Relaxed structures: Fm-3m HfC(100) on Fm-3m TiN(100)

4 cells of HfC(100) on 5 of TiN(100), with [01-1] along [01-3]; the film is strained by +2.2% and +2.2% in the plane and −0.6% along its normal. The learned potential PET-MAD placed the film on the substrate, for up to three pairs of terminations. DFT then relaxed up to 6 Å on each side of the interface, with the rest of the substrate held and the rest of the film rigid, and the same atoms of each slab alone.

The interface (20 C, 20 Hf, 30 N and 30 Ti atoms), relaxed in r2SCAN+rVV10:
100
Lattice="2.9929 5.9858 0 -5.9858 2.9929 0 0 0 35.84" pbc="T T F"
N -5.984 2.993 6.761
N -2.991 2.993 6.761
N 0.001 2.993 6.761
N -2.991 5.985 6.761
N 0.001 5.985 6.761
Ti -1.496 1.494 6.943
Ti -4.489 4.487 6.943
Ti -1.496 4.487 6.943
Ti 1.497 4.487 6.943
Ti -1.496 7.48 6.943
N -1.497 1.495 8.924
Ti -2.995 2.991 8.944
Ti -0.002 2.991 8.944
N -4.49 4.488 8.924
N -1.497 4.488 8.924
N 1.496 4.488 8.924
Ti -2.995 5.984 8.944
Ti -0.002 5.984 8.944
Ti 2.991 5.984 8.944
N -1.497 7.481 8.924
Ti -1.499 1.496 11.024
Ti -4.492 4.489 11.024
Ti -1.499 4.489 11.024
Ti 1.494 4.489 11.024
Ti -1.499 7.482 11.024
N -2.993 2.992 11.054
N 0 2.992 11.054
N -2.993 5.984 11.054
N 0 5.985 11.054
N 2.992 5.984 11.054
N -1.504 1.492 13.137
Ti -0.013 2.986 13.136
N -4.502 4.489 13.133
N -1.504 4.48 13.146
N 1.484 4.476 13.136
N -1.502 7.475 13.116
Ti -2.996 2.996 13.181
Ti -3.001 5.976 13.177
Ti -0.001 5.965 13.179
Ti 2.972 5.98 13.173
Ti -1.483 7.465 15.227
Ti -1.514 1.529 15.267
N -3.019 3.001 15.285
N -0.026 2.973 15.286
Ti 1.447 4.427 15.261
Ti -4.544 4.492 15.261
Ti -1.473 4.459 15.278
N -2.999 5.965 15.274
N 0 5.974 15.286
N 2.967 5.964 15.26
Ti 2.935 5.899 17.242
N -1.507 7.486 17.234
Ti -3.09 3.071 17.327
Ti -2.947 6 17.278
Ti 0.066 5.961 17.333
N -1.566 1.51 17.395
N -4.588 4.447 17.36
N 1.504 4.386 17.4
N -1.465 4.51 17.468
Ti -0.09 2.882 17.741
C -0.225 2.771 19.845
C -3.254 4.171 19.956
Hf -1.14 4.99 19.998
C 1.188 5.779 19.956
C -1.82 7.234 20.001
Hf -2.512 1.931 20.059
Hf -5.426 3.531 20.099
Hf -4.036 6.632 20.055
C -2.523 1.998 22.244
C -5.517 3.518 22.245
C -1.048 4.987 22.241
C -4.043 6.51 22.242
Hf -0.282 2.769 22.283
Hf -3.262 4.245 22.284
Hf 1.191 5.752 22.286
Hf -1.791 7.227 22.299
Hf -2.533 2.006 24.56
C -0.288 2.756 24.559
Hf -5.526 3.502 24.56
C -3.281 4.252 24.559
Hf -1.036 4.999 24.56
C 1.208 5.749 24.559
Hf -4.029 6.495 24.56
C -1.784 7.245 24.559
Hf -0.287 2.756 26.828
Hf -3.279 4.253 26.828
Hf 1.21 5.749 26.828
Hf -1.783 7.246 26.828
C -2.535 2.006 26.874
C -5.528 3.502 26.874
C -1.039 4.999 26.874
C -4.032 6.495 26.874
Hf -2.534 2.007 29.066
C -0.289 2.754 29.139
Hf -5.526 3.504 29.066
C -3.282 4.251 29.139
Hf -1.037 5 29.066
C 1.207 5.747 29.139
Hf -4.03 6.497 29.066
C -1.786 7.244 29.139

The strained slab of Fm-3m HfC(100) alone (20 C and 20 Hf atoms), relaxed in r2SCAN+rVV10:
40
Lattice="2.9929 5.9858 0 -5.9858 2.9929 0 0 0 22.4" pbc="T T F"
C -0.405 2.641 6.621
C -3.398 4.137 6.621
C 1.091 5.634 6.621
C -1.902 7.13 6.621
Hf -2.649 1.893 6.692
Hf -5.642 3.389 6.692
Hf -1.153 4.886 6.692
Hf -4.146 6.382 6.692
C -2.649 1.893 8.892
Hf -0.404 2.641 8.916
C -5.642 3.389 8.892
Hf -3.397 4.138 8.916
C -1.153 4.886 8.892
Hf 1.092 5.634 8.916
C -4.146 6.382 8.892
Hf -1.901 7.131 8.916
Hf -2.649 1.892 11.201
C -0.404 2.642 11.2
Hf -5.642 3.389 11.201
C -3.397 4.139 11.2
Hf -1.153 4.885 11.201
C 1.092 5.635 11.2
Hf -4.146 6.382 11.201
C -1.901 7.132 11.2
C -2.652 1.893 13.515
Hf -0.403 2.643 13.468
C -5.645 3.389 13.515
Hf -3.396 4.139 13.468
C -1.155 4.885 13.515
Hf 1.093 5.636 13.468
C -4.148 6.382 13.515
Hf -1.899 7.132 13.468
Hf -2.65 1.894 15.707
Hf -5.643 3.39 15.707
Hf -1.154 4.887 15.707
Hf -4.146 6.383 15.707
C -0.406 2.641 15.779
C -3.399 4.137 15.779
C 1.091 5.634 15.779
C -1.902 7.13 15.779
